Relaxed point defects in PtN2 (Pa-3)

Each is one defect in a periodic cell, named by the atoms that it adds and removes. Nearby atoms may have rearranged, and its site needn't be the most stable one. Unless it was free, the lattice is the bulk crystal's, which may come from another functional.

One interstitial H atom (HN64Pt32, charge +1), loosely relaxed in r2SCAN:
97
Lattice="9.6409 0 0 0 9.6409 0 0 0 9.6409" pbc="T T T"
Pt 2.419 2.418 0
Pt 0.016 4.821 0.001
Pt 4.823 4.833 0.003
Pt 2.421 7.223 0.003
Pt 7.239 7.207 0
N 7.586 9.222 0.337
N 4.416 2.011 0.418
N 9.255 2.013 0.398
N 2.828 4.411 0.415
N 7.654 4.421 0.419
N 4.415 6.824 0.415
N 9.248 6.823 0.406
N 2.83 9.226 0.421
H 8.21 0.182 1.015
N 2.005 2.012 2.005
N 6.813 2.013 2.018
N 0.417 4.417 2.003
N 5.235 4.413 2.004
N 2.004 6.828 2.004
N 6.818 6.821 2.011
N 0.42 9.233 2.003
N 5.211 9.235 2.021
Pt 2.41 0.008 2.417
Pt 0.009 2.421 2.412
Pt 4.822 2.419 2.423
Pt 2.414 4.831 2.414
Pt 7.236 4.824 2.42
Pt 0.006 7.237 2.408
Pt 4.815 7.228 2.417
Pt 7.189 0.005 2.484
N 4.397 0.418 2.832
N 9.239 0.42 2.832
N 2.824 2.83 2.826
N 7.647 2.827 2.826
N 4.415 5.231 2.824
N 9.237 5.237 2.823
N 2.822 7.647 2.826
N 7.639 7.636 2.832
N 2.006 0.416 4.411
N 6.821 0.411 4.445
N 0.419 2.828 4.409
N 5.235 2.827 4.419
N 2.005 5.234 4.412
N 6.822 5.228 4.415
N 0.412 7.642 4.41
N 5.229 7.643 4.417
Pt 0.013 0.002 4.82
Pt 4.815 0.005 4.83
Pt 2.418 2.416 4.827
Pt 7.242 2.418 4.826
Pt 0.006 4.823 4.822
Pt 4.823 4.826 4.826
Pt 2.414 7.233 4.822
Pt 7.232 7.22 4.823
N 4.416 2.007 5.239
N 9.244 2.005 5.228
N 2.824 4.415 5.234
N 7.646 4.411 5.236
N 4.412 6.821 5.234
N 9.236 6.82 5.231
N 2.824 9.235 5.233
N 7.653 9.224 5.238
N 2.008 2.006 6.823
N 6.825 2.01 6.824
N 0.417 4.416 6.822
N 5.236 4.412 6.822
N 2.006 6.821 6.821
N 6.822 6.823 6.822
N 0.427 9.23 6.806
N 5.238 9.229 6.824
Pt 2.424 0.002 7.224
Pt 7.236 0.01 7.225
Pt 0.012 2.419 7.224
Pt 4.825 2.418 7.24
Pt 2.416 4.823 7.232
Pt 7.236 4.828 7.231
Pt 0.009 7.229 7.226
Pt 4.822 7.227 7.233
N 4.42 0.412 7.64
N 9.258 0.415 7.621
N 2.83 2.826 7.641
N 7.65 2.828 7.64
N 4.416 5.23 7.641
N 9.239 5.234 7.641
N 2.828 7.64 7.64
N 7.647 7.637 7.636
N 2.036 0.412 9.226
N 6.791 0.446 9.194
N 0.425 2.836 9.223
N 5.233 2.833 9.239
N 2.012 5.231 9.231
N 6.828 5.237 9.235
N 0.432 7.633 9.218
N 5.234 7.641 9.235
Pt 0.075 0.004 9.599
Pt 4.818 0.014 9.64
Pt 7.235 2.431 9.638

One interstitial H atom (HN64Pt32, charge -1), loosely relaxed in r2SCAN:
97
Lattice="9.6409 0 0 0 9.6409 0 0 0 9.6409" pbc="T T T"
Pt 4.791 4.794 0.012
Pt 2.397 7.23 -0.001
Pt 7.222 7.217 0.001
H 3.71 1.98 0.367
N 9.188 2.011 0.392
N 2.774 4.389 0.402
N 7.622 4.412 0.413
N 4.385 6.796 0.414
N 9.229 6.833 0.413
N 2.824 9.242 0.399
N 7.657 9.21 0.413
N 4.779 1.906 0.495
N 1.993 2.002 1.984
N 6.863 2.001 2.025
N 0.396 4.414 1.991
N 5.231 4.398 2.011
N 1.994 6.817 1.999
N 6.815 6.813 2
N 0.417 9.231 1.994
N 5.25 9.205 2.009
Pt 2.414 0.004 2.396
Pt 0.008 2.415 2.408
Pt 4.884 2.397 2.449
Pt 2.398 4.811 2.4
Pt 7.225 4.821 2.415
Pt 4.814 7.213 2.412
Pt 9.64 7.232 2.409
Pt 7.244 9.632 2.416
N 4.427 0.398 2.816
N 9.241 0.41 2.813
N 2.83 2.81 2.803
N 7.66 2.826 2.837
N 4.4 5.213 2.826
N 9.226 5.231 2.82
N 2.818 7.633 2.816
N 7.638 7.632 2.82
N 1.998 0.4 4.398
N 6.818 0.4 4.41
N 0.405 2.818 4.4
N 5.208 2.817 4.439
N 1.991 5.222 4.407
N 6.808 5.22 4.414
N 0.403 7.635 4.411
N 5.221 7.628 4.411
Pt 2.398 2.401 4.811
Pt 7.222 2.403 4.824
Pt 4.802 4.81 4.831
Pt 9.631 4.817 4.819
Pt 2.4 7.223 4.818
Pt 7.22 7.22 4.82
Pt 4.812 9.628 4.819
Pt 9.638 9.634 4.811
N 4.386 1.986 5.242
N 9.228 1.989 5.206
N 2.803 4.401 5.232
N 7.628 4.403 5.235
N 4.398 6.81 5.227
N 9.222 6.815 5.229
N 2.812 9.223 5.226
N 7.635 9.221 5.228
N 1.97 1.998 6.813
N 6.796 1.981 6.82
N 0.378 4.406 6.819
N 5.199 4.388 6.833
N 1.985 6.818 6.819
N 6.805 6.807 6.821
N 0.399 9.228 6.813
N 5.217 9.214 6.818
Pt 4.788 2.386 7.248
Pt 9.586 2.408 7.208
Pt 2.382 4.808 7.232
Pt 7.201 4.808 7.231
Pt 4.802 7.209 7.228
Pt 9.628 7.227 7.227
Pt 2.397 9.635 7.23
Pt 7.224 9.621 7.226
N 9.214 0.404 7.631
N 2.773 2.812 7.648
N 7.613 2.806 7.626
N 9.198 5.232 7.633
N 2.807 7.634 7.638
N 7.629 7.625 7.64
N 4.405 0.387 7.65
N 4.381 5.21 7.651
N 1.984 0.414 9.217
N 6.848 0.382 9.228
N 5.313 2.806 9.232
N 0.224 2.862 9.18
N 1.972 5.236 9.227
N 6.797 5.22 9.235
N 0.401 7.646 9.228
N 5.205 7.602 9.225
Pt 2.246 2.437 9.61
Pt 7.252 2.404 9.637
Pt 9.594 4.833 9.633
Pt 0.002 9.637 9.631
Pt 4.875 9.593 9.639

One Pt vacancy (N72Pt35, net moment 4 μB), relaxed in r2SCAN:
107
Lattice="0 -4.8205 -9.6409 -9.6409 0 4.8205 -14.4614 14.4614 14.4614" pbc="T T T"
N -5.223 -4.414 -6.82
N -7.527 -4.388 -5.252
N -4.411 -2.001 -5.229
Pt -7.234 -2.416 -4.816
Pt -2.407 -2.41 -4.822
N -5.224 -2.817 -4.41
N -7.641 -2.818 -2.821
N -4.413 -0.411 -2.816
Pt -9.636 -2.412 -2.426
Pt -4.82 -2.41 -2.41
Pt -7.232 0.001 -2.413
Pt -2.4 -0.007 -2.409
N -11.638 -2.005 -2.003
N -6.822 -2.001 -2.002
N -5.232 0.407 -2.002
N -9.233 -2.004 -0.408
N -12.462 0.409 -0.41
N -7.644 0.408 -0.413
N -2.774 0.388 -0.388
N -9.233 2.823 -0.41
Pt -9.64 -0.004 -0.013
Pt -4.834 0 -0.003
Pt -7.234 2.41 0.002
N -11.644 -0.41 0.404
N -6.844 -0.41 0.409
N -10.048 2.005 0.4
N -5.234 1.997 0.408
N -9.253 -0.39 2.045
N -12.459 1.998 2.005
N -7.642 2.004 2.004
N -2.816 1.999 2.001
N -14.052 4.412 2.018
N -9.232 4.414 2.003
Pt -7.235 0.006 2.419
Pt -14.463 2.405 2.414
Pt -9.644 2.405 2.413
Pt -4.82 2.408 2.411
Pt -12.05 4.822 2.414
Pt -7.231 4.82 2.41
N -10.068 0.432 2.71
N -16.463 2.818 2.821
N -11.641 2.817 2.822
N -6.824 2.82 2.822
N -14.87 5.228 2.825
N -10.048 5.234 2.818
N -14.055 2.798 4.413
N -9.255 2.784 4.433
N -17.278 5.227 4.412
N -12.463 5.226 4.416
N -7.638 5.232 4.408
N -14.041 7.571 4.403
Pt -12.037 2.406 4.827
Pt -14.467 4.812 4.829
Pt -9.636 4.829 4.812
Pt -4.821 4.819 4.821
Pt -12.065 7.234 4.814
N -10.061 2.07 5.238
N -16.464 4.408 5.232
N -11.639 4.415 5.225
N -6.824 4.413 5.228
N -10.048 6.843 5.228
N -14.847 6.857 5.208
N -14.054 4.407 6.823
N -9.232 4.413 6.816
N -17.279 6.821 6.819
N -12.461 6.824 6.819
N -7.64 6.823 6.82
N -14.034 9.209 6.93
Pt -12.052 4.819 7.227
Pt -19.282 7.233 7.23
Pt -14.458 7.236 7.228
Pt -9.64 7.236 7.227
Pt -16.868 9.635 7.222
N -14.87 5.227 7.638
N -10.051 5.229 7.623
N -21.286 7.642 7.64
N -16.461 7.637 7.637
N -11.643 7.643 7.636
N -14.85 10.031 7.596
N -18.868 7.644 9.232
N -14.054 7.636 9.241
N -17.259 10.05 9.232
N -12.458 10.051 9.236
Pt -16.869 7.231 9.639
Pt -12.051 7.231 9.641
Pt -19.268 9.641 9.644
Pt -14.462 9.645 9.653
N -21.329 9.253 10.029
N -14.87 11.645 10.049
N -14.869 6.818 10.051
N -16.458 9.233 10.054
N -11.64 9.232 10.051
N -18.87 9.234 11.643
N -17.28 11.642 11.643
N -12.465 11.645 11.644
Pt -21.702 9.648 12.05
Pt -16.87 9.64 12.054
Pt -14.467 12.053 12.067
N -19.689 10.052 12.457
N -16.461 12.459 12.462
N -18.878 12.458 14.051
Pt -19.281 9.642 14.461
Pt -21.695 12.05 14.462
Pt -16.868 12.057 14.457
N -19.691 11.641 14.87
N -16.575 14.029 14.893
N -18.879 14.055 16.461

Ir in place of one Pt atom (IrN64Pt31, charge -1), loosely relaxed in r2SCAN:
96
Lattice="9.6409 0 0 0 9.6409 0 0 0 9.6409" pbc="T T T"
N 4.409 1.998 0.405
N 9.233 1.984 0.405
N 2.82 4.411 0.409
N 7.643 4.409 0.407
N 4.415 6.821 0.407
N 9.236 6.816 0.403
N 2.825 9.233 0.404
N 7.657 9.233 0.405
N 1.996 1.997 1.994
N 6.822 1.999 1.995
N 0.408 4.408 1.996
N 5.23 4.411 1.997
N 1.998 6.821 1.996
N 6.823 6.825 1.997
N 0.409 9.233 1.983
N 5.232 9.232 1.996
Pt 4.822 2.408 2.404
Pt 9.64 2.407 2.401
Pt 2.407 4.819 2.405
Pt 7.232 4.822 2.406
Pt 0.003 7.236 2.406
Pt 4.823 7.232 2.406
Pt 2.404 9.639 2.406
Pt 7.23 9.639 2.402
N 4.413 0.409 2.816
N 9.234 0.405 2.822
N 2.819 2.815 2.814
N 7.643 2.819 2.816
N 4.41 5.231 2.816
N 9.231 5.227 2.816
N 2.821 7.64 2.815
N 7.646 7.644 2.816
N 2.001 0.406 4.405
N 6.823 0.41 4.408
N 0.409 2.819 4.411
N 5.231 2.821 4.407
N 2.002 5.227 4.407
N 6.823 5.231 4.406
N 0.41 7.643 4.406
N 5.231 7.643 4.408
Pt 0.002 -0.001 4.819
Pt 4.822 0.001 4.818
Pt 2.408 2.406 4.819
Pt 7.232 2.409 4.819
Pt 0.002 4.821 4.819
Pt 4.822 4.822 4.818
Pt 2.409 7.229 4.818
Pt 7.234 7.234 4.816
N 4.412 1.999 5.226
N 9.232 1.997 5.229
N 2.82 4.409 5.229
N 7.642 4.412 5.227
N 4.411 6.821 5.228
N 9.233 6.821 5.224
N 2.82 9.229 5.227
N 7.643 9.234 5.23
N 1.998 1.996 6.82
N 6.822 2.001 6.82
N 0.411 4.413 6.82
N 5.231 4.411 6.82
N 1.999 6.822 6.82
N 6.824 6.825 6.821
N 0.408 9.233 6.813
N 5.227 9.231 6.821
Pt 2.408 -0.001 7.233
Pt 7.236 0.003 7.229
Pt 0 2.404 7.228
Pt 4.821 2.409 7.228
Pt 2.41 4.82 7.23
Pt 7.234 4.82 7.228
Pt 0.003 7.232 7.233
Pt 4.821 7.232 7.229
N 4.408 0.409 7.64
N 2.82 2.817 7.638
N 7.646 2.819 7.639
N 4.411 5.231 7.64
N 9.234 5.231 7.64
N 2.821 7.641 7.641
N 7.647 7.645 7.641
N 9.234 0.406 7.651
N 1.986 0.406 9.229
N 6.819 0.407 9.23
N 0.405 2.824 9.231
N 5.227 2.82 9.228
N 2.001 5.229 9.229
N 6.824 5.227 9.227
N 5.233 7.644 9.23
N 0.408 7.657 9.228
Ir 0.002 0 9.638
Pt 4.823 0.001 9.639
Pt 2.409 2.402 9.637
Pt 7.236 2.409 9.639
Pt 0.001 4.821 9.639
Pt 4.822 4.821 9.639
Pt 2.405 7.23 9.636
Pt 7.234 7.236 9.639

Ir in place of one Pt atom (IrN64Pt31, atomic moments summing to 0.9 μB), relaxed in r2SCAN:
96
Lattice="9.6409 0 0 0 9.6409 0 0 0 9.6409" pbc="T T T"
Pt 7.235 2.409 0
N 4.41 1.998 0.404
N 9.232 1.986 0.406
N 2.818 4.413 0.407
N 7.642 4.409 0.406
N 4.414 6.821 0.406
N 9.235 6.817 0.401
N 2.825 9.232 0.403
N 7.65 9.231 0.407
N 1.999 2.001 1.996
N 6.821 2 1.996
N 0.408 4.416 1.993
N 5.229 4.412 1.995
N 1.999 6.824 1.995
N 6.822 6.822 1.996
N 0.397 9.248 1.967
N 5.226 9.232 1.995
Pt 2.408 -0.001 2.404
Pt 7.229 -0.001 2.404
Pt 4.821 2.409 2.405
Pt 9.64 2.411 2.405
Pt 2.41 4.822 2.405
Pt 7.23 4.82 2.405
Pt 0.001 7.233 2.403
Pt 4.821 7.23 2.407
N 4.417 0.406 2.819
N 9.234 0.405 2.823
N 2.82 2.818 2.816
N 7.641 2.817 2.817
N 4.413 5.227 2.818
N 9.233 5.224 2.818
N 2.82 7.64 2.816
N 7.642 7.64 2.816
N 2.001 0.408 4.405
N 6.823 0.409 4.409
N 0.41 2.819 4.411
N 5.231 2.82 4.407
N 2.002 5.229 4.407
N 6.824 5.23 4.406
N 0.411 7.642 4.405
N 5.231 7.641 4.409
Pt 0.001 0 4.818
Pt 4.821 -0.001 4.818
Pt 2.409 2.408 4.819
Pt 7.232 2.409 4.819
Pt 0.001 4.82 4.817
Pt 4.822 4.82 4.819
Pt 2.41 7.23 4.817
Pt 7.232 7.231 4.817
N 4.411 1.999 5.226
N 9.232 1.999 5.228
N 2.819 4.411 5.228
N 7.641 4.411 5.227
N 4.412 6.82 5.227
N 9.233 6.821 5.223
N 2.819 9.23 5.226
N 7.641 9.231 5.23
N 2 2.001 6.82
N 6.824 2.001 6.821
N 0.41 4.417 6.816
N 5.23 4.413 6.818
N 2.001 6.824 6.819
N 6.823 6.823 6.82
N 0.407 9.236 6.813
N 5.225 9.233 6.817
Pt 2.414 0.002 7.231
Pt 7.234 0 7.231
Pt 0 2.407 7.231
Pt 4.822 2.41 7.229
Pt 2.413 4.821 7.229
Pt 7.232 4.819 7.228
Pt 0.003 7.229 7.231
Pt 4.822 7.23 7.229
N 4.416 0.408 7.641
N 2.821 2.819 7.64
N 7.644 2.818 7.641
N 4.414 5.228 7.641
N 9.235 5.224 7.641
N 2.821 7.641 7.64
N 7.644 7.64 7.64
N 9.244 0.393 7.668
N 1.992 0.408 9.228
N 6.817 0.407 9.232
N 0.407 2.824 9.233
N 5.229 2.819 9.229
N 2 5.232 9.227
N 6.824 5.227 9.227
N 5.232 7.642 9.23
N 0.411 7.654 9.228
Ir 0.001 -0.001 9.638
Pt 4.821 -0.001 9.638
Pt 2.411 2.406 9.638
Pt 0.001 4.82 9.638
Pt 4.821 4.82 9.638
Pt 2.407 7.23 9.637
Pt 7.232 7.234 9.639
